Relaxed structures from a DFT study of these cases:
- the reaction HfBr3* + F* + HBr(g) → HfBr4* + HF(g) at a top Hf atom (originally bonded to already come out onto the surface, 6.3 Å from its site, and has 6 F) on fluorinated monoclinic HfO2(-111), with 18.3 F per nm²
- the reaction HfBr4* → Hf vacancy + HfBr4(g) at a top Hf atom (originally bonded to already come out onto the surface, 6.3 Å from its site, and has 6 F) on fluorinated monoclinic HfO2(-111), with 18.3 F per nm²
- the reaction Hf* + 4 F* → Hf vacancy + HfF4(g) at a top Hf atom (originally bonded to already come out onto the surface, 6.3 Å from its site, and has 6 F) on fluorinated monoclinic HfO2(-111), with 18.3 F per nm²
- the reaction Hf* + 4 F* + 4 HBr(g) → Hf vacancy + HfBr4(g) + 4 HF(g) at a top Hf atom (originally bonded to already come out onto the surface, 6.3 Å from its site, and has 6 F) on fluorinated monoclinic HfO2(-111), with 18.3 F per nm²
- the reaction HfBr3* + F* + SiBr4(g) → HfBr4* + SiFBr3(g) at a top Hf atom (originally bonded to already come out onto the surface, 6.3 Å from its site, and has 6 F) on fluorinated monoclinic HfO2(-111), with 18.3 F per nm²
- the reaction Hf* + 4 F* + 4 SiBr4(g) → Hf vacancy + HfBr4(g) + 4 SiFBr3(g) at a top Hf atom (originally bonded to already come out onto the surface, 6.3 Å from its site, and has 6 F) on fluorinated monoclinic HfO2(-111), with 18.3 F per nm²
- a top Hf atom (originally bonded to already come out onto the surface, 6.3 Å from its site, and has 6 F) carrying 3 Br (the surface has 3 F fewer) on fluorinated monoclinic HfO2(-111), with 18.3 F per nm²
- a top Hf atom (originally bonded to already come out onto the surface, 6.3 Å from its site, and has 6 F) carrying 4 Br (the surface has 4 F fewer) on fluorinated monoclinic HfO2(-111), with 18.3 F per nm²

They can include metastable forms and reference structures, such as a clean host or a free molecule. Learned potentials proposed many of the starting structures, and made any amorphous part.

A slab (Br4F44Hf36O48), relaxed in r2SCAN+rVV10 with the first 48 atoms held:
132
Lattice="11.8704 0 0 -4.9449 11.0328 0 0 0 30" pbc="T T F"
F 9.338 1.95 6.002
F 3.736 5.632 6
F -1.868 9.308 6
F 6.496 1.331 6.55
F 0.893 5.012 6.549
F 7.156 8.689 6.55
F 2.478 2.904 6.79
F 8.741 6.584 6.793
F 3.136 10.257 6.793
F -0.059 2.375 6.91
F 6.208 6.051 6.912
F 0.603 9.726 6.913
F 7.902 3.656 7.112
F 2.297 7.333 7.113
F -3.308 11.009 7.113
F 10.588 0.273 7.436
F 4.982 3.952 7.436
F -0.624 7.63 7.437
O 4.238 0.622 7.831
Hf 9.644 2.478 7.787
O -1.368 4.301 7.831
Hf 4.039 6.155 7.787
O 4.898 7.978 7.832
Hf -1.566 9.832 7.787
Hf 6.326 0.195 8.047
Hf 0.721 3.875 8.045
Hf 6.986 7.552 8.046
Hf 3.796 2.488 8.232
Hf -1.809 6.166 8.234
Hf 4.457 9.844 8.233
F 8.348 0.873 8.5
F 2.743 4.551 8.499
F -2.862 8.229 8.502
Hf 0.484 0.349 8.714
Hf 6.749 4.027 8.713
Hf 1.143 7.705 8.713
F 1.806 2.053 8.871
O 5.873 2.157 8.941
F 8.072 5.729 8.873
O 0.267 5.835 8.941
F 2.467 9.407 8.875
O 6.533 9.512 8.942
O -0.677 2.062 9.205
O 5.588 5.74 9.205
O -0.017 9.419 9.206
O 8.494 3.226 9.455
O 2.889 6.904 9.455
O -2.716 10.583 9.456
O 3.791 2.925 10.179
O -1.789 6.556 10.171
O 4.47 10.279 10.166
O 6.573 0.208 10.478
O 0.983 3.835 10.506
O 7.282 7.566 10.477
O 0.233 0.251 10.789
O 6.464 3.938 10.821
O 0.88 7.627 10.815
Hf 5.456 1.997 11.128
Hf -0.074 5.623 11.099
Hf 6.141 9.33 11.093
O 4.877 7.775 11.218
O 4.178 0.416 11.278
Hf -0.336 2.246 11.308
Hf 5.994 5.997 11.321
Hf 0.388 9.668 11.3
O -1.352 4.05 11.432
O 9.575 1.692 11.476
Hf 8.504 3.502 11.511
Hf 2.936 7.156 11.506
Hf -2.679 10.832 11.482
O 4.059 5.355 11.579
O -1.575 9.057 11.59
Hf 8.327 0.132 11.701
Hf -2.855 7.439 11.692
Hf 2.75 3.805 11.759
O 8.055 5.54 11.991
O 2.465 9.236 11.999
O 1.735 1.874 12.077
O 7.187 1.919 12.327
O 1.67 5.599 12.289
O -3.969 9.292 12.33
O -1.149 6.537 12.59
O 5.148 10.257 12.627
O 4.335 2.77 12.695
O 6.102 6.402 13.334
O 0.565 10.137 13.313
O -0.427 1.567 13.39
O 3.336 7.445 13.539
O 8.652 3.641 13.558
O -2.41 10.985 13.749
O -3.177 7.266 13.848
F 0.831 7.587 13.847
O 8.114 0.138 13.88
F 6.163 3.894 13.917
O 2.264 3.642 13.963
Hf 1.405 1.748 14.141
Hf 2.286 9.177 14.121
Hf 7.732 5.387 14.199
F 0.049 5.053 14.271
Hf 10.236 0.104 14.458
Hf 7.688 2.169 14.546
Hf -1.119 6.855 14.547
F 6.366 8.764 14.506
Hf -3.425 9.185 14.498
F 5.643 1.46 14.667
Hf 4.291 3.446 14.692
O 3.996 5.389 14.824
Hf 1.932 5.794 14.759
O -1.406 8.852 14.79
Hf -0.6 10.744 14.917
Hf 4.941 7.206 14.952
F -4.492 10.948 14.986
F 4.15 9.304 15.086
F 3.274 1.677 15.291
O 9.504 1.775 15.285
F -2.391 5.557 15.408
F 7.603 3.832 15.749
F 6.689 6.227 15.714
F 2.509 7.574 15.714
F 1.142 9.829 15.69
F 0.224 6.668 16.014
F -3.631 8.768 16.33
F 5.002 3.286 16.442
F 2.058 4.849 16.391
F 5.463 10.849 16.488
Br 0.519 2.405 16.596
F -1.086 10.703 16.747
F 4.869 7.454 16.821
Br 7.33 1.138 17.251
Hf 9.865 1.688 17.422
Br 9.655 3.993 18.27
Br 10.409 0.522 19.517

A slab (Br4F44Hf36O48), relaxed in r2SCAN+rVV10 with the first 48 atoms held:
132
Lattice="11.8704 0 0 -4.9449 11.0328 0 0 0 30" pbc="T T F"
F 9.338 1.95 6.002
F 3.736 5.632 6
F -1.868 9.308 6
F 6.496 1.331 6.55
F 0.893 5.012 6.549
F 7.156 8.689 6.55
F 2.478 2.904 6.79
F 8.741 6.584 6.793
F 3.136 10.257 6.793
F -0.059 2.375 6.91
F 6.208 6.051 6.912
F 0.603 9.726 6.913
F 7.902 3.656 7.112
F 2.297 7.333 7.113
F -3.308 11.009 7.113
F 10.588 0.273 7.436
F 4.982 3.952 7.436
F -0.624 7.63 7.437
O 4.238 0.622 7.831
Hf 9.644 2.478 7.787
O -1.368 4.301 7.831
Hf 4.039 6.155 7.787
O 4.898 7.978 7.832
Hf -1.566 9.832 7.787
Hf 6.326 0.195 8.047
Hf 0.721 3.875 8.045
Hf 6.986 7.552 8.046
Hf 3.796 2.488 8.232
Hf -1.809 6.166 8.234
Hf 4.457 9.844 8.233
F 8.348 0.873 8.5
F 2.743 4.551 8.499
F -2.862 8.229 8.502
Hf 0.484 0.349 8.714
Hf 6.749 4.027 8.713
Hf 1.143 7.705 8.713
F 1.806 2.053 8.871
O 5.873 2.157 8.941
F 8.072 5.729 8.873
O 0.267 5.835 8.941
F 2.467 9.407 8.875
O 6.533 9.512 8.942
O -0.677 2.062 9.205
O 5.588 5.74 9.205
O -0.017 9.419 9.206
O 8.494 3.226 9.455
O 2.889 6.904 9.455
O -2.716 10.583 9.456
O 3.809 2.932 10.178
O -1.781 6.592 10.166
O 4.47 10.276 10.171
O 6.59 0.215 10.479
O 1.009 3.853 10.524
O 7.282 7.559 10.471
O 0.229 0.257 10.808
O 6.477 3.934 10.828
O 0.875 7.617 10.816
Hf 5.479 1.994 11.124
Hf -0.07 5.637 11.104
Hf 6.146 9.329 11.082
O 4.884 7.773 11.204
O 4.196 0.411 11.273
Hf -0.298 2.296 11.32
O -1.381 4.093 11.306
Hf 5.997 5.995 11.325
Hf 0.384 9.668 11.289
O 9.598 1.687 11.5
Hf 8.532 3.496 11.506
Hf 2.941 7.152 11.513
Hf -2.671 10.834 11.478
O 4.064 5.357 11.583
O -1.576 9.048 11.602
Hf 8.344 0.13 11.708
Hf -2.857 7.439 11.69
Hf 2.768 3.801 11.76
O 1.834 1.818 12.03
O 8.048 5.541 12.016
O 2.424 9.234 11.982
O 1.679 5.6 12.311
O -3.984 9.27 12.316
O 7.212 1.893 12.355
O -1.175 6.529 12.608
O 4.371 2.773 12.688
O 5.148 10.251 12.652
O -0.312 2.265 13.33
O 0.497 10.062 13.333
O 6.073 6.377 13.36
O 3.433 7.553 13.516
O 8.693 3.631 13.567
O -2.425 10.946 13.78
O 8.045 0.021 13.896
F 6.197 3.883 13.922
O -3.214 7.285 13.883
F 0.818 7.502 13.889
O 2.292 3.634 13.972
Hf 1.361 1.81 14.095
Hf 2.199 9.109 14.101
Hf 7.73 5.369 14.196
F -0.035 5.002 14.282
F -4.757 11.009 14.385
Hf 7.785 2.126 14.548
Hf -3.474 9.236 14.454
Hf -1.158 6.86 14.56
F 6.241 8.757 14.614
Hf 5.07 10.756 14.607
F 5.721 1.424 14.677
Hf 4.344 3.39 14.679
O 3.924 5.32 14.86
Hf 1.827 5.621 14.867
O -1.475 8.837 14.886
Hf 4.871 7.088 14.991
Hf -0.621 10.722 14.954
O 9.614 1.578 15.232
F 3.349 1.655 15.229
F -2.431 5.577 15.439
F 3.934 9.235 15.36
F 6.671 6.16 15.731
F 2.509 7.367 15.713
F 1.115 9.741 15.71
F 7.651 3.76 15.753
F 0.169 6.593 16.05
F -3.751 9.4 16.314
F 5.056 3.278 16.437
F 1.903 4.641 16.466
F 5.602 10.684 16.583
Br 0.78 1.9 16.713
F -0.961 10.777 16.811
F 4.866 7.387 16.862
Br 7.468 1.087 17.246
Hf 10.034 1.57 17.405
Br 9.997 3.943 18.051
Br 10.376 0.536 19.605

A slab (Br4F44Hf36O48), relaxed in r2SCAN+rVV10 with the first 48 atoms held:
132
Lattice="11.8704 0 0 -4.9449 11.0328 0 0 0 30" pbc="T T F"
F 9.338 1.95 6.002
F 3.736 5.632 6
F -1.868 9.308 6
F 6.496 1.331 6.55
F 0.893 5.012 6.549
F 7.156 8.689 6.55
F 2.478 2.904 6.79
F 8.741 6.584 6.793
F 3.136 10.257 6.793
F -0.059 2.375 6.91
F 6.208 6.051 6.912
F 0.603 9.726 6.913
F 7.902 3.656 7.112
F 2.297 7.333 7.113
F -3.308 11.009 7.113
F 10.588 0.273 7.436
F 4.982 3.952 7.436
F -0.624 7.63 7.437
O 4.238 0.622 7.831
Hf 9.644 2.478 7.787
O -1.368 4.301 7.831
Hf 4.039 6.155 7.787
O 4.898 7.978 7.832
Hf -1.566 9.832 7.787
Hf 6.326 0.195 8.047
Hf 0.721 3.875 8.045
Hf 6.986 7.552 8.046
Hf 3.796 2.488 8.232
Hf -1.809 6.166 8.234
Hf 4.457 9.844 8.233
F 8.348 0.873 8.5
F 2.743 4.551 8.499
F -2.862 8.229 8.502
Hf 0.484 0.349 8.714
Hf 6.749 4.027 8.713
Hf 1.143 7.705 8.713
F 1.806 2.053 8.871
O 5.873 2.157 8.941
F 8.072 5.729 8.873
O 0.267 5.835 8.941
F 2.467 9.407 8.875
O 6.533 9.512 8.942
O -0.677 2.062 9.205
O 5.588 5.74 9.205
O -0.017 9.419 9.206
O 8.494 3.226 9.455
O 2.889 6.904 9.455
O -2.716 10.583 9.456
O 3.794 2.913 10.196
O -1.784 6.571 10.163
O 4.477 10.297 10.163
O 6.587 0.223 10.474
O 0.998 3.857 10.491
O 7.271 7.564 10.462
O 0.207 0.259 10.806
O 6.481 3.929 10.821
O 0.869 7.607 10.822
Hf 5.47 1.997 11.123
Hf -0.068 5.644 11.102
Hf 6.153 9.324 11.089
Hf -0.276 2.303 11.241
O 4.871 7.776 11.192
O 4.189 0.435 11.272
Hf 5.967 5.993 11.277
Hf 0.358 9.687 11.301
O -1.376 4.08 11.35
Hf 8.536 3.488 11.517
O 4.036 5.35 11.529
Hf 2.928 7.132 11.518
Hf -2.692 10.862 11.529
O 9.628 1.695 11.567
O -1.584 9.056 11.553
Hf 8.342 0.111 11.69
Hf -2.85 7.483 11.671
Hf 2.762 3.777 11.81
O 8.036 5.54 11.97
O 2.393 9.243 11.966
O 1.725 1.854 12.053
O 7.224 1.894 12.343
O 1.667 5.557 12.317
O -3.991 9.271 12.328
O -1.174 6.531 12.602
O 5.094 10.216 12.637
O 4.471 2.862 12.732
F -0.302 2.374 13.329
O 5.98 6.266 13.323
O 0.434 10.046 13.359
O 3.418 7.555 13.499
O -2.358 10.971 13.635
O 8.603 3.661 13.653
O -3.214 7.303 13.782
F 0.816 7.436 13.908
O 3.054 11.019 13.9
O 2.29 3.555 13.99
Hf 7.699 5.474 14.07
Hf 2.126 9.075 14.069
F -4.814 10.998 14.209
Hf 1.429 1.699 14.297
F -0.09 4.939 14.28
Hf 7.806 2.005 14.496
F 6.376 3.747 14.503
F 6.166 8.694 14.506
Hf -1.182 6.815 14.561
Hf -3.512 9.228 14.577
Hf 5.031 10.652 14.608
F 5.695 1.36 14.731
Hf 4.355 3.326 14.776
O 3.896 5.245 14.841
Hf 1.779 5.475 14.941
O -1.476 8.767 14.918
O 9.703 1.513 15.043
Hf 4.795 7.026 15.004
Hf -0.706 10.646 15.086
F 3.283 1.65 15.323
F 9.321 5.571 15.386
F 3.817 9.174 15.36
F 6.59 6.001 15.677
F 2.571 7.179 15.742
F 1.092 9.608 15.715
O 0.432 2.115 15.885
F -2.886 10.665 15.919
F 0.18 6.535 16.039
F 8.024 8.255 16.179
F 1.882 4.453 16.505
F 4.859 3.274 16.601
F 4.465 0.017 16.914
F 4.901 7.38 16.86
Hf 10.77 2.11 17.059
Br 7.765 2.191 17.107
Br 5.768 10.408 17.116
Br -1.371 4.468 17.766
Br -0.069 1.621 19.278

A slab (Br4F44Hf36O48), relaxed in r2SCAN+rVV10 with the first 48 atoms held:
132
Lattice="11.8704 0 0 -4.9449 11.0328 0 0 0 30" pbc="T T F"
F 9.338 1.95 6.002
F 3.736 5.632 6
F -1.868 9.308 6
F 6.496 1.331 6.55
F 0.893 5.012 6.549
F 7.156 8.689 6.55
F 2.478 2.904 6.79
F 8.741 6.584 6.793
F 3.136 10.257 6.793
F -0.059 2.375 6.91
F 6.208 6.051 6.912
F 0.603 9.726 6.913
F 7.902 3.656 7.112
F 2.297 7.333 7.113
F -3.308 11.009 7.113
F 10.588 0.273 7.436
F 4.982 3.952 7.436
F -0.624 7.63 7.437
O 4.238 0.622 7.831
Hf 9.644 2.478 7.787
O -1.368 4.301 7.831
Hf 4.039 6.155 7.787
O 4.898 7.978 7.832
Hf -1.566 9.832 7.787
Hf 6.326 0.195 8.047
Hf 0.721 3.875 8.045
Hf 6.986 7.552 8.046
Hf 3.796 2.488 8.232
Hf -1.809 6.166 8.234
Hf 4.457 9.844 8.233
F 8.348 0.873 8.5
F 2.743 4.551 8.499
F -2.862 8.229 8.502
Hf 0.484 0.349 8.714
Hf 6.749 4.027 8.713
Hf 1.143 7.705 8.713
F 1.806 2.053 8.871
O 5.873 2.157 8.941
F 8.072 5.729 8.873
O 0.267 5.835 8.941
F 2.467 9.407 8.875
O 6.533 9.512 8.942
O -0.677 2.062 9.205
O 5.588 5.74 9.205
O -0.017 9.419 9.206
O 8.494 3.226 9.455
O 2.889 6.904 9.455
O -2.716 10.583 9.456
O 3.783 2.926 10.189
O -1.794 6.533 10.177
O 4.487 10.281 10.155
O 6.551 0.221 10.46
O 0.984 3.842 10.52
O 7.298 7.564 10.469
O 0.225 0.238 10.794
O 6.472 3.949 10.813
O 0.862 7.606 10.816
Hf 5.429 2.003 11.114
Hf -0.063 5.624 11.1
O 4.88 7.775 11.15
Hf 6.171 9.31 11.082
O 4.165 0.429 11.293
Hf -0.336 2.23 11.318
Hf 5.98 6.002 11.286
Hf 0.355 9.679 11.319
O 9.561 1.689 11.48
Hf 8.521 3.506 11.494
O -1.352 4.042 11.463
Hf 2.936 7.156 11.501
Hf -2.701 10.832 11.534
Hf 8.309 0.111 11.631
O 4.059 5.363 11.553
O -1.59 9.054 11.563
Hf -2.845 7.466 11.702
Hf 2.755 3.807 11.795
O 2.398 9.241 11.934
O 8.054 5.537 11.987
O 1.713 1.89 12.083
O 7.184 1.941 12.282
O 1.694 5.595 12.31
O -3.984 9.266 12.367
O -1.136 6.543 12.595
O 5.099 10.196 12.606
O 4.415 2.836 12.728
O 6.092 6.411 13.313
O -0.458 1.437 13.359
O 0.487 10.097 13.365
O 3.455 7.594 13.467
O 8.613 3.64 13.619
O -2.431 10.978 13.686
O 8.039 0.075 13.752
O -3.149 7.263 13.836
F 0.892 7.476 13.931
O 2.253 3.583 13.962
Hf 7.736 5.46 14.11
Hf 2.253 9.169 14.062
Hf 1.371 1.678 14.157
F 6.274 3.818 14.246
F 0.011 4.958 14.196
Hf 7.641 2.06 14.372
Hf 5.315 10.941 14.426
F 6.287 8.808 14.53
Hf -1.105 6.766 14.556
F 5.671 1.416 14.727
O 3.977 5.332 14.682
Hf -3.386 9.167 14.682
Hf 4.281 3.377 14.764
Hf 1.891 5.596 14.83
Hf 4.881 7.14 14.946
O -1.342 8.716 14.856
F -4.561 10.908 15.045
Hf -0.634 10.651 15.141
F 4.042 9.367 15.2
O 9.331 1.44 15.3
F 3.235 1.656 15.327
F -2.45 5.49 15.421
F 6.595 5.958 15.677
F 2.679 7.316 15.701
F 1.181 9.629 15.71
F 0.269 6.439 16.039
F -2.474 10.412 16.112
F 7.831 3.063 16.203
Br 0.203 2.618 16.339
F 8.094 8.194 16.265
F 2.257 4.629 16.421
F 5.004 3.328 16.512
F 5.012 7.509 16.796
F 4.722 0.198 16.89
Hf 9.303 1.919 17.316
Br 5.598 10.684 17.482
Br 7.331 0.904 18.357
Br 9.905 3.745 18.861

A slab (Br4F44Hf36O48), relaxed in r2SCAN+rVV10 with the first 48 atoms held:
132
Lattice="11.8704 0 0 -4.9449 11.0328 0 0 0 30" pbc="T T F"
F 9.338 1.95 6.002
F 3.736 5.632 6
F -1.868 9.308 6
F 6.496 1.331 6.55
F 0.893 5.012 6.549
F 7.156 8.689 6.55
F 2.478 2.904 6.79
F 8.741 6.584 6.793
F 3.136 10.257 6.793
F -0.059 2.375 6.91
F 6.208 6.051 6.912
F 0.603 9.726 6.913
F 7.902 3.656 7.112
F 2.297 7.333 7.113
F -3.308 11.009 7.113
F 10.588 0.273 7.436
F 4.982 3.952 7.436
F -0.624 7.63 7.437
O 4.238 0.622 7.831
Hf 9.644 2.478 7.787
O -1.368 4.301 7.831
Hf 4.039 6.155 7.787
O 4.898 7.978 7.832
Hf -1.566 9.832 7.787
Hf 6.326 0.195 8.047
Hf 0.721 3.875 8.045
Hf 6.986 7.552 8.046
Hf 3.796 2.488 8.232
Hf -1.809 6.166 8.234
Hf 4.457 9.844 8.233
F 8.348 0.873 8.5
F 2.743 4.551 8.499
F -2.862 8.229 8.502
Hf 0.484 0.349 8.714
Hf 6.749 4.027 8.713
Hf 1.143 7.705 8.713
F 1.806 2.053 8.871
O 5.873 2.157 8.941
F 8.072 5.729 8.873
O 0.267 5.835 8.941
F 2.467 9.407 8.875
O 6.533 9.512 8.942
O -0.677 2.062 9.205
O 5.588 5.74 9.205
O -0.017 9.419 9.206
O 8.494 3.226 9.455
O 2.889 6.904 9.455
O -2.716 10.583 9.456
O 3.783 2.908 10.194
O -1.792 6.576 10.17
O 4.484 10.297 10.167
O 6.583 0.205 10.483
O 0.997 3.834 10.497
O 7.283 7.562 10.478
O 0.224 0.263 10.8
O 6.48 3.942 10.814
O 0.869 7.623 10.812
Hf 5.458 2.007 11.123
Hf -0.068 5.637 11.101
Hf 6.143 9.318 11.081
Hf -0.273 2.304 11.244
O 4.876 7.769 11.187
O 4.193 0.419 11.308
O -1.375 4.084 11.315
Hf 5.973 5.99 11.29
Hf 0.384 9.669 11.285
Hf 8.541 3.5 11.521
Hf 2.926 7.124 11.505
Hf -2.674 10.849 11.493
O 9.649 1.693 11.581
O 4.052 5.346 11.553
O -1.584 9.053 11.565
Hf 8.355 0.124 11.71
Hf -2.844 7.452 11.702
Hf 2.768 3.794 11.839
O 8.012 5.54 12.013
O 2.446 9.224 11.966
O 1.749 1.825 12.088
O 1.667 5.583 12.23
O 7.226 1.911 12.279
O -3.974 9.28 12.312
O -1.161 6.532 12.629
O 5.136 10.197 12.648
O 4.446 2.838 12.72
F -0.269 2.501 13.33
O 0.489 9.971 13.326
O 5.961 6.31 13.352
O 3.434 7.496 13.512
O 8.711 3.665 13.62
O -3.237 7.313 13.847
O -2.331 10.908 13.757
O 8.054 0.03 13.879
O 2.337 3.662 14.015
F 0.865 7.444 14.028
Hf 7.658 5.373 14.126
Hf 2.216 9.097 14.058
Hf 1.425 1.71 14.248
F -0.013 4.998 14.325
O 0.238 0.02 14.404
Hf 7.688 2.104 14.447
Hf -3.511 9.288 14.426
O 6.416 3.768 14.507
F 5.654 1.296 14.628
Hf -1.179 6.825 14.593
F 6.257 8.697 14.551
Hf 5.21 10.726 14.6
Hf 4.471 3.356 14.805
F 9.752 1.622 14.857
O -1.489 8.802 14.897
Hf 4.827 7.046 14.964
Hf -0.592 10.656 14.983
O 3.957 5.271 15.081
Hf 1.815 5.471 15.131
F 3.295 1.602 15.25
F 3.955 9.182 15.253
F 9.347 5.543 15.437
F 6.641 6.174 15.727
F 1.198 9.751 15.706
F 2.654 7.233 15.832
F 0.676 2.28 15.887
F 0.13 6.53 16.138
F 7.643 1.913 16.329
F 4.802 3.05 16.644
F 5.516 10.492 16.596
F 1.858 4.524 16.722
F -0.944 10.717 16.836
F 5.145 7.791 16.851
Br -3.697 8.984 17.01
Hf 5.582 9.256 18.368
Br 3.171 9.558 18.766
Br 11.516 0.142 19.559
Br 6.258 7.396 19.838

A slab (Br4F44Hf36O48), relaxed in r2SCAN+rVV10 with the first 48 atoms held:
132
Lattice="11.8704 0 0 -4.9449 11.0328 0 0 0 30" pbc="T T F"
F 9.338 1.95 6.002
F 3.736 5.632 6
F -1.868 9.308 6
F 6.496 1.331 6.55
F 0.893 5.012 6.549
F 7.156 8.689 6.55
F 2.478 2.904 6.79
F 8.741 6.584 6.793
F 3.136 10.257 6.793
F -0.059 2.375 6.91
F 6.208 6.051 6.912
F 0.603 9.726 6.913
F 7.902 3.656 7.112
F 2.297 7.333 7.113
F -3.308 11.009 7.113
F 10.588 0.273 7.436
F 4.982 3.952 7.436
F -0.624 7.63 7.437
O 4.238 0.622 7.831
Hf 9.644 2.478 7.787
O -1.368 4.301 7.831
Hf 4.039 6.155 7.787
O 4.898 7.978 7.832
Hf -1.566 9.832 7.787
Hf 6.326 0.195 8.047
Hf 0.721 3.875 8.045
Hf 6.986 7.552 8.046
Hf 3.796 2.488 8.232
Hf -1.809 6.166 8.234
Hf 4.457 9.844 8.233
F 8.348 0.873 8.5
F 2.743 4.551 8.499
F -2.862 8.229 8.502
Hf 0.484 0.349 8.714
Hf 6.749 4.027 8.713
Hf 1.143 7.705 8.713
F 1.806 2.053 8.871
O 5.873 2.157 8.941
F 8.072 5.729 8.873
O 0.267 5.835 8.941
F 2.467 9.407 8.875
O 6.533 9.512 8.942
O -0.677 2.062 9.205
O 5.588 5.74 9.205
O -0.017 9.419 9.206
O 8.494 3.226 9.455
O 2.889 6.904 9.455
O -2.716 10.583 9.456
O 3.789 2.921 10.192
O -1.795 6.576 10.172
O 4.476 10.288 10.174
O 6.593 0.199 10.478
O 0.996 3.839 10.496
O 7.281 7.568 10.485
O 0.217 0.259 10.805
O 6.481 3.941 10.816
O 0.874 7.627 10.809
Hf 5.459 2.001 11.116
Hf -0.072 5.639 11.094
Hf 6.154 9.322 11.097
Hf -0.273 2.304 11.247
O 4.871 7.777 11.195
O 4.196 0.418 11.264
O -1.375 4.082 11.317
Hf 5.973 5.995 11.285
Hf 0.37 9.672 11.267
Hf 8.542 3.496 11.518
Hf 2.923 7.134 11.515
O -1.578 9.043 11.538
Hf -2.684 10.843 11.492
O 9.645 1.691 11.581
O 4.05 5.357 11.566
Hf 8.356 0.116 11.719
Hf -2.849 7.467 11.723
Hf 2.766 3.796 11.835
O 8.012 5.545 12.01
O 2.397 9.237 12.022
O 1.751 1.835 12.073
O 1.668 5.59 12.232
O 7.223 1.896 12.286
O -3.968 9.27 12.344
O -1.161 6.523 12.625
O 4.45 2.828 12.718
O 5.121 10.208 12.657
F -0.239 2.5 13.333
O 5.96 6.318 13.345
O 0.424 9.998 13.347
O 3.435 7.549 13.53
O 8.708 3.662 13.61
O -2.273 10.902 13.6
O 8.033 0.008 13.914
O -3.221 7.319 13.872
O 2.352 3.656 14.013
F 0.865 7.452 14.031
Hf 7.669 5.375 14.109
Hf 2.194 9.111 14.111
Hf 1.452 1.681 14.238
F 0.004 4.976 14.312
O 0.252 0.011 14.364
Hf 7.686 2.099 14.442
O 6.421 3.759 14.492
F 6.223 8.719 14.515
Hf -3.491 9.309 14.545
Hf -1.175 6.774 14.587
Hf 5.217 10.719 14.616
F 5.658 1.261 14.68
F 9.758 1.626 14.766
Hf 4.482 3.372 14.784
O -1.429 8.738 14.912
Hf -0.679 10.63 14.896
Hf 4.84 7.056 14.952
O 3.955 5.286 15.064
Hf 1.823 5.456 15.137
F 3.353 1.6 15.212
F 3.952 9.196 15.329
F 9.345 5.504 15.435
F 6.628 6.132 15.694
F 2.638 7.246 15.835
F 1.051 9.788 15.766
F 0.717 2.302 15.863
F -2.514 10.579 16.01
F 0.142 6.491 16.139
F 7.686 1.924 16.329
F 7.84 8.54 16.351
F 4.789 3.048 16.633
F 1.896 4.521 16.733
F 5.245 7.705 16.867
Br 5.685 10.821 17.22
Hf 6.746 8.379 18.266
Br 7.739 6.147 18.644
Br -3.365 9.788 19.297
Br 5.02 8.43 20.022
